Relaxed crystal structures

NaMnSi2O6 (C2/c), relaxed in r2SCAN+U+rVV10:
{"group": "C2/c", "cell": {"a": 9.495, "b": 8.584, "c": 5.348, "beta": 104.96}, "sites": [["Na", "4e", 0, 0.2005, 0.25], ["Mn", "4e", 0, 0.5929, 0.25], ["Si", "8f", 0.2055, 0.0891, 0.7525], ["O", "8f", 0.1181, 0.4223, 0.1633], ["O", "8f", 0.1388, 0.2606, 0.6922], ["O", "8f", 0.143, 0.0105, 0.9824]]}

NaMnO2 (Cmcm), relaxed in r2SCAN+U+rVV10:
{"group": "Cmcm", "cell": {"a": 2.857, "b": 5.607, "c": 10.697}, "sites": [["Mn", "4a", 0, 0, 0], ["Na", "4c", 0, 0.6973, 0.25], ["O", "8f", 0, 0.3748, 0.1023]]}

NaMnO2 (Pnma), relaxed in r2SCAN+U+rVV10:
{"group": "Pnma", "cell": {"a": 10.736, "b": 2.84, "c": 5.691}, "sites": [["Mn", "4c", 0.1223, 0.25, 0.9153], ["Na", "4c", 0.1178, 0.75, 0.4058], ["O", "4c", 0.0241, 0.75, 0.7781], ["O", "4c", 0.2218, 0.75, 0.0398]]}

NaMnO2 (C2/m), relaxed in r2SCAN+U+rVV10:
{"group": "C2/m", "cell": {"a": 26.795, "b": 2.844, "c": 5.701, "beta": 94.75}, "sites": [["Mn", "2a", 0, 0, 0], ["Mn", "4i", 0.5975, 0, 0.8567], ["Mn", "4i", 0.2011, 0, 0.3964], ["Na", "2d", 0, 0.5, 0.5], ["Na", "4i", 0.0968, 0, 0.3494], ["Na", "4i", 0.7023, 0, 0.8876], ["O", "4i", 0.5401, 0, 0.1444], ["O", "4i", 0.0579, 0, 0.7047], ["O", "4i", 0.1376, 0, 0.9949], ["O", "4i", 0.6611, 0, 0.5044], ["O", "4i", 0.7405, 0, 0.2743]]}

NaMnO2 (Pnnm), relaxed in r2SCAN+U+rVV10:
{"group": "Pnnm", "cell": {"a": 5.566, "b": 5.646, "c": 2.815}, "sites": [["Mn", "2a", 0, 0, 0], ["Na", "2d", 0, 0.5, 0.5], ["O", "4g", 0.3115, 0.6342, 0]]}

NaMnO2 (I41/amd), relaxed in r2SCAN+U+rVV10:
{"group": "I4_1/amd", "origin": 2, "cell": {"a": 5.945, "c": 9.503}, "sites": [["Mn", "8d", 0, 0, 0.5], ["Na", "8c", 0, 0, 0], ["O", "16h", 0, 0.4619, 0.2522]]}

Na4Mn5O10 (C2/m), relaxed in r2SCAN+U+rVV10:
{"group": "C2/m", "cell": {"a": 25.704, "b": 2.844, "c": 5.641, "beta": 88.9}, "sites": [["Mn", "2a", 0, 0, 0], ["Mn", "4i", 0.6019, 0, 0.9086], ["Mn", "4i", 0.1921, 0, 0.4023], ["Na", "4i", 0.0788, 0, 0.405], ["Na", "4i", 0.7065, 0, 0.8907], ["O", "4i", 0.5331, 0, 0.1643], ["O", "4i", 0.0589, 0, 0.787], ["O", "4i", 0.1405, 0, 0.0501], ["O", "4i", 0.6521, 0, 0.5492], ["O", "4i", 0.7347, 0, 0.2766]]}

Na5Mn4AlO10 (C2/m), relaxed in r2SCAN+U+rVV10:
{"group": "C2/m", "cell": {"a": 26.37, "b": 2.84, "c": 5.649, "beta": 94.72}, "sites": [["Al", "2a", 0, 0, 0], ["Mn", "4i", 0.5949, 0, 0.8907], ["Mn", "4i", 0.1997, 0, 0.3945], ["Na", "2d", 0, 0.5, 0.5], ["Na", "4i", 0.094, 0, 0.3736], ["Na", "4i", 0.7019, 0, 0.8864], ["O", "4i", 0.5382, 0, 0.1518], ["O", "4i", 0.0518, 0, 0.7468], ["O", "4i", 0.1375, 0, 1.0131], ["O", "4i", 0.6595, 0, 0.5093], ["O", "4i", 0.7399, 0, 0.2732]]}

Mn2Si2O7 (C2/m), relaxed in r2SCAN+U+rVV10:
{"group": "C2/m", "cell": {"a": 6.691, "b": 8.057, "c": 4.732, "beta": 109.1}, "sites": [["Mn", "4h", 0, 0.3132, 0.5], ["Si", "4i", 0.2062, 0, 0.9034], ["O", "2a", 0, 0, 0], ["O", "4i", 0.3995, 0, 0.2266], ["O", "8j", 0.2135, 0.1648, 0.7121]]}

Mn2Si2O7 (Cm), relaxed in r2SCAN+U:
{"group": "Cm", "cell": {"a": 6.747, "b": 8.067, "c": 4.752, "beta": 109.53}, "sites": [["Mn", "4b", 0, 0.1872, 0], ["Si", "2a", 0.2712, 0, 0.6186], ["Si", "2a", 0.6805, 0, 0.4286], ["O", "2a", 0.0886, 0, 0.2877], ["O", "2a", 0.4888, 0, 0.5539], ["O", "2a", 0.8867, 0, 0.7384], ["O", "4b", 0.1866, 0.3362, 0.2389], ["O", "4b", 0.264, 0.1652, 0.813]]}
